Relaxed structures: R-3m PtCoO2(01-12) on Pm-3m Ti3InN(100)

6 cells of PtCoO2(01-12) on 6 of Ti3InN(100), with [2-1-10] along [010]; the film is strained by +1.8% and −1.1% in the plane and −0.2% along its normal. The learned potential PET-MAD placed the film on the substrate, for up to three pairs of terminations. DFT then relaxed up to 6 Å on each side of the interface, with the rest of the substrate held and the rest of the film rigid, and the same atoms of each slab alone.

The interface (30 Co, 18 In, 18 N, 60 O, 30 Pt and 54 Ti atoms), relaxed in r2SCAN+rVV10:
210
Lattice="8.3571 0 0 0 12.5356 0 0 0 35.84" pbc="T T F"
In 4.177 4.176 6.508
In 8.356 4.176 6.508
In 4.177 8.355 6.508
In 8.356 8.355 6.508
In 4.177 12.533 6.508
In 8.356 12.533 6.508
Ti 2.088 2.089 6.696
Ti 6.267 2.089 6.696
Ti 2.088 6.268 6.696
Ti 6.267 6.268 6.696
Ti 2.088 10.447 6.696
Ti 6.267 10.447 6.696
Ti 2.091 0.002 8.629
Ti 6.269 0.002 8.629
Ti 4.174 2.088 8.625
Ti 8.352 2.088 8.625
Ti 2.091 4.18 8.629
Ti 6.269 4.18 8.629
Ti 4.174 6.267 8.625
Ti 8.352 6.267 8.625
Ti 2.091 8.359 8.629
Ti 6.269 8.359 8.629
Ti 4.174 10.445 8.625
Ti 8.352 10.445 8.625
N 2.086 2.091 8.749
N 6.265 2.091 8.749
N 2.086 6.269 8.749
N 6.265 6.269 8.749
N 2.086 10.448 8.749
N 6.265 10.448 8.749
In 0.001 0.003 10.775
In 4.18 0.003 10.775
Ti 2.092 2.092 10.786
Ti 6.271 2.092 10.786
In 0.001 4.182 10.775
In 4.18 4.182 10.775
Ti 2.092 6.27 10.786
Ti 6.271 6.27 10.786
In 0.001 8.36 10.775
In 4.18 8.36 10.775
Ti 2.092 10.449 10.786
Ti 6.271 10.449 10.786
N 2.095 6.274 12.833
N 6.261 6.274 12.833
Ti 4.18 10.423 12.837
N 2.087 10.465 12.835
N 6.273 10.465 12.835
Ti 2.113 0.019 12.903
Ti 6.248 0.019 12.903
Ti 0.002 2.071 12.895
N 2.091 2.1 12.875
Ti 4.18 2.15 12.892
N 6.269 2.101 12.876
Ti 2.058 4.184 12.875
Ti 6.304 4.184 12.875
Ti 4.179 6.249 12.909
Ti 0 6.285 12.855
Ti 2.097 8.364 12.86
Ti 6.264 8.365 12.86
Ti 0.001 10.469 12.902
Ti 2.07 6.277 14.892
Ti 6.289 6.276 14.892
Ti 2.143 10.413 14.899
Ti 6.216 10.414 14.9
In 0.001 0.036 15.043
In 4.18 0.014 14.975
Ti 2.058 2.127 14.981
Ti 6.302 2.127 14.982
In 0.001 4.193 15.042
In 0.001 8.386 14.992
In 4.18 4.156 15.059
In 4.18 8.355 15.07
N 2.116 6.352 16.796
N 6.244 6.351 16.796
N 2.022 10.452 16.821
N 6.336 10.453 16.821
N 2.076 2.085 16.967
N 6.282 2.086 16.967
Ti 2.416 0.001 17.22
Ti 5.941 0.003 17.221
Ti 0 6.348 17.17
Ti 0 10.687 17.238
Ti 4.179 6.061 17.265
Ti 4.178 2.349 17.406
Ti 1.94 4.166 17.401
Ti 6.418 4.165 17.402
Ti 1.997 8.37 17.44
Ti 6.361 8.371 17.44
Ti 4.179 10.337 17.384
Ti 0.002 1.665 17.637
O 2.821 5.285 18.921
O 5.532 5.286 18.92
O 8.355 5.413 18.877
O 2.849 11.603 18.934
O 5.504 11.603 18.934
O 8.355 11.495 18.981
Co 1.386 0.191 19.414
Co 6.968 0.191 19.414
Co 4.177 0.31 19.419
Pt 8.355 3.466 19.441
Co 1.386 6.574 19.436
Co 6.968 6.574 19.436
Co 4.177 6.536 19.467
Pt 2.804 9.63 19.618
Pt 5.55 9.63 19.619
Pt 8.355 9.556 19.566
Pt 2.832 3.375 19.659
Pt 5.521 3.375 19.659
O 8.355 1.401 19.829
O 2.758 1.388 20.033
O 5.595 1.388 20.033
O 8.355 7.635 20.076
O 2.79 7.663 20.053
O 5.563 7.663 20.053
O 1.396 5.957 21.399
O 4.177 5.965 21.449
O 6.957 5.957 21.399
O 1.391 12.233 21.393
O 4.176 12.237 21.385
O 6.963 12.233 21.393
Co 2.78 0.873 21.87
Co 5.573 0.872 21.87
Co 8.355 0.87 21.86
Pt 1.378 4.026 21.923
Pt 6.976 4.026 21.923
Co 2.783 7.14 21.893
Co 5.571 7.141 21.893
Co 8.355 7.13 21.889
Pt 1.386 10.299 21.925
Pt 6.967 10.299 21.925
Pt 4.177 4.043 21.98
Pt 4.177 10.31 21.952
O 1.384 2.056 22.39
O 4.177 2.061 22.403
O 6.969 2.056 22.39
O 1.387 8.328 22.402
O 4.176 8.335 22.411
O 6.966 8.328 22.402
O 2.784 0.394 23.712
O 5.569 0.394 23.712
O 8.355 0.395 23.694
O 2.782 6.662 23.721
O 5.571 6.662 23.721
O 8.355 6.658 23.722
Co 1.391 1.575 24.227
Co 4.176 1.575 24.227
Co 6.962 1.575 24.227
Pt 2.784 4.708 24.226
Pt 5.57 4.708 24.226
Pt 8.355 4.708 24.226
Co 1.391 7.843 24.227
Co 4.176 7.843 24.227
Co 6.962 7.843 24.227
Pt 2.784 10.975 24.226
Pt 5.57 10.975 24.226
Pt 8.355 10.975 24.226
O 2.784 2.75 24.739
O 5.57 2.75 24.739
O 8.355 2.75 24.739
O 2.784 9.018 24.739
O 5.57 9.018 24.739
O 8.355 9.018 24.739
O 1.391 1.09 26.046
O 4.177 1.09 26.046
O 6.963 1.09 26.046
O 1.391 7.358 26.046
O 4.177 7.358 26.046
O 6.963 7.358 26.046
Pt 1.39 5.398 26.521
Pt 4.176 5.398 26.521
Pt 6.962 5.398 26.521
Pt 1.39 11.666 26.521
Pt 4.176 11.666 26.521
Pt 6.962 11.666 26.521
Co 2.783 2.259 26.572
Co 5.569 2.259 26.572
Co 8.355 2.259 26.572
Co 2.783 8.527 26.572
Co 5.569 8.527 26.572
Co 8.355 8.527 26.572
O 1.391 3.436 27.055
O 4.177 3.436 27.055
O 6.963 3.436 27.055
O 1.391 9.704 27.055
O 4.177 9.704 27.055
O 6.963 9.704 27.055
O 2.783 1.797 28.433
O 5.569 1.797 28.433
O 8.354 1.797 28.433
O 2.783 8.065 28.433
O 5.569 8.065 28.433
O 8.354 8.065 28.433
Pt 2.783 6.071 28.821
Pt 5.568 6.071 28.821
Pt 8.354 6.071 28.821
Pt 2.783 12.339 28.821
Pt 5.568 12.339 28.821
Pt 8.354 12.339 28.821
Co 1.39 3.067 28.862
Co 4.176 3.067 28.862
Co 6.962 3.067 28.862
Co 1.39 9.335 28.862
Co 4.176 9.335 28.862
Co 6.962 9.335 28.862
O 2.783 4.173 29.35
O 5.568 4.173 29.35
O 8.354 4.173 29.35
O 2.783 10.441 29.35
O 5.568 10.441 29.35
O 8.354 10.441 29.35

The strained slab of R-3m PtCoO2(01-12) alone (30 Co, 60 O and 30 Pt atoms), relaxed in r2SCAN+rVV10:
120
Lattice="8.3571 0 0 0 12.5356 0 0 0 24" pbc="T T F"
O 2.781 5.269 6.85
O 5.567 5.269 6.85
O 8.353 5.269 6.85
O 2.781 11.537 6.85
O 5.567 11.537 6.85
O 8.353 11.537 6.85
Co 1.389 0.099 7.35
Co 4.174 0.099 7.35
Co 6.96 0.099 7.35
Pt 2.781 3.368 7.385
Pt 5.567 3.368 7.385
Pt 8.353 3.368 7.385
Co 1.389 6.366 7.35
Co 4.174 6.366 7.35
Co 6.96 6.367 7.35
Pt 2.781 9.636 7.385
Pt 5.567 9.636 7.385
Pt 8.353 9.636 7.385
O 2.782 1.364 7.798
O 5.567 1.364 7.798
O 8.353 1.364 7.798
O 2.782 7.632 7.798
O 5.567 7.632 7.798
O 8.353 7.632 7.798
O 1.389 5.994 9.166
O 4.174 5.994 9.166
O 6.96 5.994 9.166
O 1.389 12.261 9.166
O 4.174 12.261 9.166
O 6.96 12.261 9.166
Co 2.781 0.911 9.643
Co 5.567 0.911 9.643
Co 8.353 0.911 9.643
Co 2.781 7.179 9.643
Co 5.567 7.179 9.643
Co 8.353 7.179 9.643
Pt 1.388 4.046 9.685
Pt 4.174 4.046 9.685
Pt 6.96 4.046 9.685
Pt 1.388 10.314 9.685
Pt 4.174 10.314 9.685
Pt 6.96 10.314 9.685
O 1.389 2.093 10.172
O 4.174 2.092 10.172
O 6.96 2.092 10.172
O 1.389 8.36 10.172
O 4.174 8.36 10.172
O 6.96 8.36 10.172
O 2.781 0.426 11.49
O 5.567 0.426 11.49
O 8.353 0.426 11.49
O 2.781 6.694 11.49
O 5.567 6.694 11.49
O 8.353 6.694 11.49
Co 1.388 1.609 12.002
Co 4.174 1.609 12.002
Co 6.96 1.609 12.002
Pt 2.781 4.742 12
Pt 5.567 4.742 12
Pt 8.353 4.742 12
Co 1.388 7.877 12.002
Co 4.174 7.877 12.002
Co 6.96 7.877 12.002
Pt 2.781 11.01 12
Pt 5.567 11.01 12
Pt 8.353 11.01 12
O 2.782 2.784 12.513
O 5.567 2.784 12.513
O 8.353 2.784 12.513
O 2.782 9.052 12.513
O 5.567 9.052 12.513
O 8.353 9.052 12.513
O 1.389 1.124 13.821
O 4.175 1.124 13.821
O 6.96 1.124 13.821
O 1.389 7.392 13.821
O 4.175 7.392 13.821
O 6.96 7.392 13.821
Co 2.781 2.293 14.347
Co 5.567 2.293 14.347
Co 8.352 2.293 14.347
Pt 1.388 5.432 14.296
Pt 4.173 5.432 14.296
Pt 6.959 5.432 14.296
Co 2.781 8.561 14.347
Co 5.567 8.561 14.347
Co 8.352 8.561 14.347
Pt 1.388 11.7 14.296
Pt 4.173 11.7 14.296
Pt 6.959 11.7 14.296
O 1.389 3.47 14.83
O 4.175 3.47 14.83
O 6.96 3.47 14.83
O 1.389 9.738 14.83
O 4.175 9.738 14.83
O 6.96 9.738 14.83
O 2.781 1.831 16.207
O 5.566 1.831 16.207
O 8.352 1.831 16.207
O 2.781 8.099 16.207
O 5.566 8.099 16.207
O 8.352 8.099 16.207
Co 1.388 3.101 16.636
Co 4.174 3.101 16.636
Co 6.959 3.101 16.636
Pt 2.78 6.105 16.596
Pt 5.566 6.105 16.596
Pt 8.352 6.105 16.596
Co 1.388 9.369 16.636
Co 4.174 9.369 16.636
Co 6.959 9.369 16.636
Pt 2.78 12.373 16.596
Pt 5.566 12.373 16.596
Pt 8.352 12.373 16.596
O 2.78 4.207 17.124
O 5.566 4.207 17.124
O 8.352 4.207 17.124
O 2.78 10.475 17.124
O 5.566 10.475 17.124
O 8.352 10.475 17.124

The interface (30 Co, 18 In, 18 N, 60 O, 30 Pt and 54 Ti atoms), relaxed in r2SCAN+rVV10:
210
Lattice="8.3571 0 0 0 12.5356 0 0 0 35.84" pbc="T T F"
N 2.089 2.086 6.592
N 6.268 2.086 6.592
N 2.089 6.265 6.592
N 6.268 6.265 6.592
N 2.089 10.444 6.592
N 6.268 10.444 6.592
Ti 4.175 2.089 6.845
Ti 8.354 2.089 6.845
Ti 2.086 4.175 6.846
Ti 6.264 4.175 6.846
Ti 4.175 6.267 6.845
Ti 8.354 6.267 6.845
Ti 2.086 8.354 6.846
Ti 6.264 8.354 6.846
Ti 4.175 10.446 6.845
Ti 8.354 10.446 6.845
Ti 2.086 12.532 6.846
Ti 6.264 12.532 6.846
In 4.176 0.002 8.835
In 8.354 0.002 8.835
Ti 2.086 2.091 8.821
Ti 6.265 2.091 8.821
In 4.176 4.18 8.835
In 8.354 4.18 8.835
Ti 2.086 6.27 8.821
Ti 6.265 6.27 8.821
In 4.176 8.359 8.835
In 8.354 8.359 8.835
Ti 2.086 10.448 8.821
Ti 6.265 10.448 8.821
Ti 2.089 0.003 10.901
Ti 6.267 0.003 10.901
N 2.084 2.092 10.926
Ti 4.171 2.086 10.901
N 6.262 2.092 10.926
Ti 8.35 2.086 10.901
Ti 2.089 4.182 10.901
Ti 6.267 4.182 10.901
N 2.084 6.27 10.926
Ti 4.171 6.265 10.901
N 6.262 6.27 10.926
Ti 8.35 6.265 10.901
Ti 2.089 8.36 10.901
Ti 6.267 8.36 10.901
N 2.084 10.449 10.926
Ti 4.171 10.443 10.901
N 6.262 10.449 10.926
Ti 8.35 10.443 10.901
In 0.015 0.044 12.983
In 4.162 0.044 12.983
Ti 2.089 2.123 13.041
Ti 6.268 2.151 12.979
In 0.018 4.178 13.03
In 4.16 4.178 13.03
Ti 2.089 6.197 13.043
Ti 6.268 6.208 12.994
In 0.016 8.32 12.977
In 4.162 8.32 12.976
Ti 2.089 10.483 12.976
Ti 6.267 10.451 12.96
Ti 0.013 10.467 14.946
Ti 4.169 10.467 14.946
Ti 6.269 0.026 14.964
Ti 2.091 8.316 15.02
Ti 6.269 8.338 14.963
N 6.269 10.451 15.044
Ti 2.091 0.034 15.146
Ti 0.013 2.119 15.149
Ti 4.171 2.119 15.148
N 6.27 2.112 15.062
Ti 6.27 4.202 15.143
N 6.27 6.266 15.091
N 2.091 10.46 15.074
N 2.091 2.118 15.197
Ti 0.025 6.234 15.162
N 2.091 6.228 15.24
Ti 4.158 6.234 15.162
Ti 2.092 4.173 15.303
In 0.011 8.497 16.921
In 4.173 8.499 16.922
In 4.346 12.399 17.025
In 8.196 12.399 17.026
Ti 6.272 2.15 17.139
Ti 6.272 10.266 17.135
Ti 6.27 6.459 17.167
Ti 2.092 10.56 17.196
In 4.228 4.172 17.317
In 8.313 4.176 17.319
Ti 2.095 1.73 17.357
Ti 2.096 6.611 17.51
O 0.792 1.26 18.92
O 3.407 1.26 18.92
O 6.278 1.259 18.873
O 0.786 7.4 18.921
O 3.412 7.399 18.92
O 6.278 7.391 18.913
Co 4.869 2.421 19.402
Co 7.687 2.421 19.402
Co 4.889 8.629 19.376
Co 7.668 8.629 19.377
Co 2.1 8.669 19.404
Pt 6.278 11.79 19.413
Pt 0.741 11.796 19.518
Pt 3.459 11.796 19.519
Co 2.1 2.423 19.554
Pt 0.715 5.499 19.615
Pt 3.484 5.499 19.615
Pt 6.279 5.467 19.57
O 6.278 9.794 19.903
O 6.278 3.509 20.02
O 0.693 9.808 19.965
O 3.507 9.808 19.965
O 0.697 3.548 20.082
O 3.503 3.548 20.083
O 2.1 8.122 21.34
O 4.886 8.115 21.334
O 7.672 8.116 21.334
O 2.1 1.849 21.442
O 4.885 1.835 21.351
O 7.673 1.835 21.351
Co 6.279 3.011 21.84
Co 0.704 9.295 21.817
Co 3.497 9.294 21.817
Co 6.279 9.293 21.806
Co 0.697 3.022 21.876
Co 3.504 3.022 21.876
Pt 2.1 6.187 21.899
Pt 4.894 6.189 21.895
Pt 7.663 6.189 21.896
Pt 2.1 12.437 21.891
Pt 4.895 12.438 21.867
Pt 7.663 12.438 21.867
O 2.101 10.473 22.35
O 4.89 10.473 22.344
O 7.668 10.473 22.345
O 2.1 4.215 22.379
O 4.895 4.212 22.369
O 7.663 4.212 22.369
O 0.705 2.539 23.696
O 3.497 2.539 23.696
O 6.279 2.538 23.678
O 0.708 8.809 23.664
O 3.494 8.809 23.664
O 6.279 8.81 23.657
Pt 0.708 0.587 24.183
Pt 3.494 0.587 24.183
Pt 6.279 0.587 24.183
Co 2.101 3.722 24.185
Co 4.886 3.722 24.185
Co 7.672 3.722 24.185
Pt 0.708 6.855 24.183
Pt 3.494 6.855 24.183
Pt 6.279 6.855 24.183
Co 2.101 9.99 24.185
Co 4.886 9.99 24.185
Co 7.672 9.99 24.185
O 0.708 4.897 24.697
O 3.494 4.897 24.697
O 6.28 4.897 24.697
O 0.708 11.165 24.697
O 3.494 11.165 24.697
O 6.28 11.165 24.697
O 2.101 3.237 26.004
O 4.887 3.237 26.004
O 7.673 3.237 26.004
O 2.101 9.505 26.004
O 4.887 9.505 26.004
O 7.673 9.505 26.004
Pt 2.1 1.277 26.479
Pt 4.886 1.277 26.479
Pt 7.671 1.277 26.479
Co 0.708 4.406 26.53
Co 3.493 4.406 26.53
Co 6.279 4.406 26.53
Pt 2.1 7.545 26.479
Pt 4.886 7.545 26.479
Pt 7.671 7.545 26.479
Co 0.708 10.674 26.53
Co 3.493 10.674 26.53
Co 6.279 10.674 26.53
O 2.101 5.583 27.013
O 4.887 5.583 27.013
O 7.673 5.583 27.013
O 2.101 11.851 27.013
O 4.887 11.851 27.013
O 7.673 11.851 27.013
O 0.707 3.944 28.391
O 3.493 3.944 28.391
O 6.279 3.944 28.391
O 0.707 10.212 28.391
O 3.493 10.212 28.391
O 6.279 10.212 28.391
Pt 0.707 1.95 28.779
Pt 3.492 1.95 28.779
Pt 6.278 1.95 28.779
Co 2.1 5.214 28.82
Co 4.886 5.214 28.82
Co 7.672 5.214 28.82
Pt 0.707 8.218 28.779
Pt 3.492 8.218 28.779
Pt 6.278 8.218 28.779
Co 2.1 11.482 28.82
Co 4.886 11.482 28.82
Co 7.672 11.482 28.82
O 0.707 0.052 29.308
O 3.493 0.052 29.308
O 6.278 0.052 29.308
O 0.707 6.32 29.308
O 3.493 6.32 29.308
O 6.278 6.32 29.308
